Relaxed structures from a DFT study of the aqueous equilibrium [In(H2O)6]³⁺ + C3H10N2 ⇌ [In(C3H11N2)(OH)(H2O)4]³⁺ + H2O; ligand, in any protonation state: 1,3-diaminopropane

They can include metastable forms and fragments. Learned potentials proposed many of the starting structures.

A dissolved species (3 C, 20 H, 1 In, 2 N and 5 O atoms, charge +3, singlet), relaxed in B3LYP-D4 in a continuum of water:
31
pbc="F F F"
In -0.322 1.284 -0.24
N 0.568 -0.383 -1.428
C 0.018 -1.763 -1.259
C 0.782 -2.606 -0.241
C 0.827 -2.126 1.204
N -0.527 -2.02 1.822
H 0.424 -0.09 -2.399
H 1.586 -0.393 -1.303
H -1.046 -1.68 -0.998
H 0.073 -2.274 -2.231
H 0.348 -3.619 -0.269
H 1.828 -2.708 -0.575
H 1.412 -2.835 1.805
H 1.296 -1.138 1.299
H -0.453 -1.901 2.839
H -1.085 -2.867 1.659
O -1.691 0.196 0.872
O 1.003 2.614 -1.505
O -1.839 1.794 -1.843
O -0.969 3.288 0.59
O 1.313 1.489 1.3
H -1.062 -1.167 1.448
H -2.063 0.741 1.582
H 0.878 3.564 -1.334
H 1.957 2.453 -1.408
H -2.515 1.108 -1.978
H -1.466 1.977 -2.723
H -0.617 3.483 1.476
H -1.934 3.393 0.658
H 2.174 1.123 1.031
H 1.101 1.065 2.15

A dissolved species (3 C, 18 H, 1 In, 2 N and 4 O atoms, charge +3, singlet), relaxed in B3LYP-D4 in a continuum of water:
28
pbc="F F F"
In -0.311 0.845 -0.32
N -0.25 -0.151 1.665
C -0.129 -1.639 1.648
C 1.097 -2.129 0.884
C 1.037 -2.011 -0.637
N 1.171 -0.605 -1.12
H 0.54 0.25 2.184
H -1.087 0.118 2.192
H -0.084 -1.991 2.689
H -1.049 -2.04 1.197
H 1.215 -3.199 1.118
H 2.005 -1.629 1.266
H 0.079 -2.399 -1.015
H 1.844 -2.607 -1.088
H 1.124 -0.591 -2.144
H 2.105 -0.25 -0.883
O -2.03 -0.359 -1.113
O 1.167 2.412 0.311
O -0.414 1.916 -2.28
O -1.88 2.329 0.259
H -2.911 0.029 -0.968
H -2.077 -1.267 -0.763
H 1.974 2.065 0.73
H 1.47 2.991 -0.412
H -0.897 2.761 -2.264
H 0.448 2.109 -2.69
H -1.543 3.081 0.776
H -2.617 1.958 0.776

A dissolved species (3 C, 22 H, 1 In, 2 N and 6 O atoms, charge +3, singlet), relaxed in B3LYP-D4 in a continuum of water:
34
pbc="F F F"
In 1.039 0.69 0.085
N -2.561 -0.309 1.349
C -2.747 -0.557 -0.111
C -2.114 -1.862 -0.577
C -0.608 -2.022 -0.39
N 0.193 -0.986 -1.113
H -2.796 -1.14 1.907
H -3.181 0.445 1.667
H -3.827 -0.586 -0.308
H -2.332 0.315 -0.633
H -2.598 -2.705 -0.057
H -2.36 -1.972 -1.646
H -0.314 -3.01 -0.769
H -0.337 -1.991 0.675
H 1.01 -1.432 -1.54
H -0.342 -0.602 -1.9
O 1.319 1.84 -1.939
O -0.757 2.196 -0.293
O 2.288 2.335 0.943
O 2.184 -1.007 1.363
O 3.204 0.31 -0.841
O -0.121 0.649 1.837
H 0.584 1.78 -2.571
H 2.109 1.532 -2.413
H -1.2 2.365 0.555
H -0.509 3.069 -0.637
H 1.819 2.847 1.624
H 2.612 2.985 0.295
H 1.598 -1.588 1.876
H 2.752 -1.608 0.854
H 3.296 -0.555 -1.274
H 3.92 0.344 -0.184
H -1.556 0.001 1.587
H 0.333 0.227 2.58

A dissolved species (3 C, 18 H, 1 In, 2 N and 4 O atoms, charge +3, singlet), relaxed in B3LYP-D4 in a continuum of water:
28
pbc="F F F"
In 0.85 -0.254 0.095
N -1.085 -1.329 -0.093
C -2.211 -0.546 -0.68
C -2.514 0.736 0.092
C -1.498 1.866 -0.047
N -0.223 1.598 0.681
H -1.349 -1.656 0.844
H -0.933 -2.179 -0.647
H -1.943 -0.313 -1.722
H -3.104 -1.188 -0.698
H -2.676 0.503 1.16
H -3.475 1.118 -0.287
H -1.246 2.029 -1.105
H -1.928 2.8 0.344
H -0.41 1.541 1.689
H 0.409 2.398 0.565
O 1.191 -0.895 2.217
O 2.847 0.745 0.237
O 0.927 0.398 -2.048
O 1.984 -2.071 -0.549
H 0.693 -1.679 2.506
H 2.55 -2.469 0.135
H 3.59 0.145 0.429
H 1.76 0.193 -2.508
H 0.214 0.06 -2.618
H 2.91 1.465 0.889
H 2.551 -1.948 -1.33
H 2.121 -1.068 2.448

A dissolved species with 12 outer waters (3 C, 42 H, 1 In, 2 N and 16 O atoms, charge +3, singlet), relaxed in B3LYP-D4 in a continuum of water:
64
pbc="F F F"
In -0.606 0.042 0.046
N -2.663 -0.839 0.207
C -3.809 0.027 -0.176
C -3.838 1.355 0.575
C -2.784 2.379 0.16
N -1.413 2.043 0.628
H -2.771 -1.144 1.183
H -2.679 -1.691 -0.363
H -3.747 0.206 -1.259
H -4.743 -0.525 0.016
H -3.781 1.177 1.664
H -4.823 1.811 0.39
H -2.749 2.462 -0.937
H -3.055 3.369 0.559
H -1.381 2.096 1.651
H -0.767 2.771 0.291
O -0.135 -0.399 2.228
O 1.452 0.773 -0.143
O -0.894 0.455 -2.093
O 0.154 -2.043 -0.332
H -0.919 -0.817 2.679
H 0.642 -2.359 0.465
H 2.17 0.088 -0.117
H -0.412 1.277 -2.406
H -0.696 -0.282 -2.731
H 1.722 1.522 0.467
H 0.819 -2.122 -1.082
H 0.608 -1.053 2.271
O 2.379 -4.949 -2.717
H 1.567 -5.477 -2.77
H 2.875 -5.342 -1.981
O -1.874 -3.156 -1.906
H -1.17 -3.025 -1.237
H -1.992 -4.115 -1.977
O -2.401 -1.439 3.209
H -2.854 -0.88 3.861
H -2.36 -2.319 3.617
O 2.025 2.824 1.414
H 1.522 2.624 2.243
H 2.966 2.976 1.67
O 0.423 2.038 3.467
H 0.247 1.131 3.128
H 0.814 1.915 4.344
O 0.515 4.057 -0.46
H 1.158 3.759 0.23
H 0.467 5.021 -0.392
O -0.443 -1.653 -3.691
H -0.742 -1.623 -4.613
H -1.032 -2.296 -3.223
O 1.806 -2.242 1.827
H 2.538 -1.936 1.242
H 2.157 -2.965 2.369
O 3.304 -1.183 -0.222
H 4.236 -0.956 -0.357
H 2.985 -1.577 -1.066
O 1.88 -2.279 -2.332
H 2.047 -3.243 -2.479
H 1.221 -2.016 -3.012
O 0.293 2.712 -2.823
H 0.439 3.231 -1.992
H 1.176 2.577 -3.198
O 4.651 3.28 2.1
H 5.058 2.533 2.565
H 5.216 3.418 1.323

A dissolved species with 12 outer waters (3 C, 44 H, 1 In, 2 N and 17 O atoms, charge +3, singlet), relaxed in B3LYP-D4 in a continuum of water:
67
pbc="F F F"
In 0.175 0.044 -0.587
N 1.26 -1.595 -1.668
C 0.714 -2.978 -1.591
C 1.439 -3.858 -0.573
C 1.493 -3.367 0.869
N 0.15 -3.235 1.499
H 1.254 -1.271 -2.649
H 2.248 -1.588 -1.394
H -0.36 -2.917 -1.365
H 0.807 -3.452 -2.579
H 0.972 -4.857 -0.602
H 2.484 -3.994 -0.899
H 2.074 -4.075 1.475
H 1.972 -2.383 0.949
H 0.251 -2.989 2.502
H -0.381 -4.112 1.442
O -1.21 -1.178 0.41
O 1.756 1.351 -1.553
O -1.145 0.2 -2.366
O -0.686 2.023 0.073
O 1.532 0.012 1.173
H -0.427 -2.454 1.051
H -1.629 -0.708 1.159
H 1.371 2.22 -1.821
H 2.464 1.565 -0.893
H -2.114 0.313 -2.188
H -0.884 0.837 -3.08
H -0.317 2.363 0.933
H -1.676 1.999 0.193
H 2.275 0.661 1.106
H 1.036 0.17 2.024
O -0.185 1.888 -4.219
H -0.045 2.649 -3.611
H -0.762 2.206 -4.929
O -3.285 -2.229 -0.836
H -3.865 -2.592 -0.15
H -2.48 -1.876 -0.346
O 0.616 -2.278 4.22
H 0.067 -2.634 4.936
H 1.53 -2.438 4.506
O 0.087 0.326 3.402
H -0.858 0.276 3.128
H 0.286 -0.542 3.821
O 1.312 -0.519 -4.458
H 0.887 0.363 -4.419
H 2.23 -0.341 -4.709
O 3.444 1.798 0.513
H 3.293 2.668 0.974
H 4.397 1.623 0.542
O 2.751 4.025 1.841
H 2.607 4.803 1.28
H 1.849 3.712 2.089
O -2.522 0.253 2.509
H -2.937 0.863 1.854
H -3.249 -0.194 2.965
O -3.328 1.829 0.426
H -3.629 1.301 -0.359
H -3.879 2.626 0.455
O 0.287 2.931 2.432
H 0.335 2.113 2.972
H -0.338 3.511 2.894
O 0.237 3.549 -2.078
H -0.244 3.239 -1.279
H 0.491 4.469 -1.912
O -3.766 0.247 -1.709
H -3.764 -0.708 -1.419
H -4.464 0.339 -2.375

A dissolved species with 12 outer waters (3 C, 46 H, 1 In, 2 N and 18 O atoms, charge +3, singlet), relaxed in B3LYP-D4 in a continuum of water:
70
pbc="F F F"
In 0.587 -0.369 -0.124
N -3.4 -0.867 0.902
C -3.579 -1.5 -0.434
C -2.895 -2.861 -0.534
C -1.404 -2.904 -0.212
N -0.573 -2.033 -1.095
H -3.579 -1.521 1.687
H -4.035 -0.069 1.013
H -4.656 -1.617 -0.612
H -3.193 -0.79 -1.177
H -3.397 -3.568 0.147
H -3.065 -3.234 -1.557
H -1.049 -3.938 -0.317
H -1.23 -2.616 0.834
H 0.125 -2.599 -1.582
H -1.135 -1.604 -1.838
O 1.043 0.259 -2.306
O -0.781 1.543 -0.883
O 2.015 1.058 0.68
O 1.257 -1.839 1.612
O 2.581 -1.499 -0.694
O -0.917 0 1.354
H 0.246 0.183 -2.875
H 1.807 -0.147 -2.779
H -1.167 2.023 -0.122
H -0.271 2.223 -1.391
H 1.673 1.567 1.463
H 2.39 1.725 0.021
H 0.622 -1.924 2.366
H 1.431 -2.744 1.275
H 2.948 -1.351 -1.596
H 2.486 -2.469 -0.577
H -2.4 -0.504 1.043
H -0.745 -0.504 2.167
O -3.18 -2.437 3.353
H -3.238 -3.403 3.274
H -3.78 -2.214 4.082
O 3.402 -0.715 -3.172
H 4.009 0.064 -3.121
H 3.651 -1.225 -3.956
O 4.853 1.559 -2.734
H 5.685 1.402 -2.258
H 5.105 2.097 -3.502
O 2.978 2.803 -1.017
H 3.612 2.394 -1.645
H 2.192 3.065 -1.551
O 1.957 -4.067 0.118
H 1.24 -4.554 -0.317
H 2.604 -4.74 0.383
O -1.577 0.125 -3.147
H -1.641 0.728 -2.377
H -1.999 0.592 -3.883
O -0.451 -1.766 3.704
H -0.304 -0.939 4.223
H -1.416 -1.945 3.683
O 0.604 3.46 -2.252
H 0.55 3.384 -3.217
H 0.295 4.375 -2.034
O -1.416 2.5 1.689
H -1.305 1.491 1.678
H -2.255 2.684 2.135
O 0.291 0.59 4.911
H -0.349 1.07 5.457
H 0.556 1.229 4.208
O 1.018 2.341 2.844
H 1.468 3.159 3.107
H 0.127 2.612 2.506
O -0.232 5.935 -1.473
H 0.33 6.663 -1.783
H -1.123 6.171 -1.776
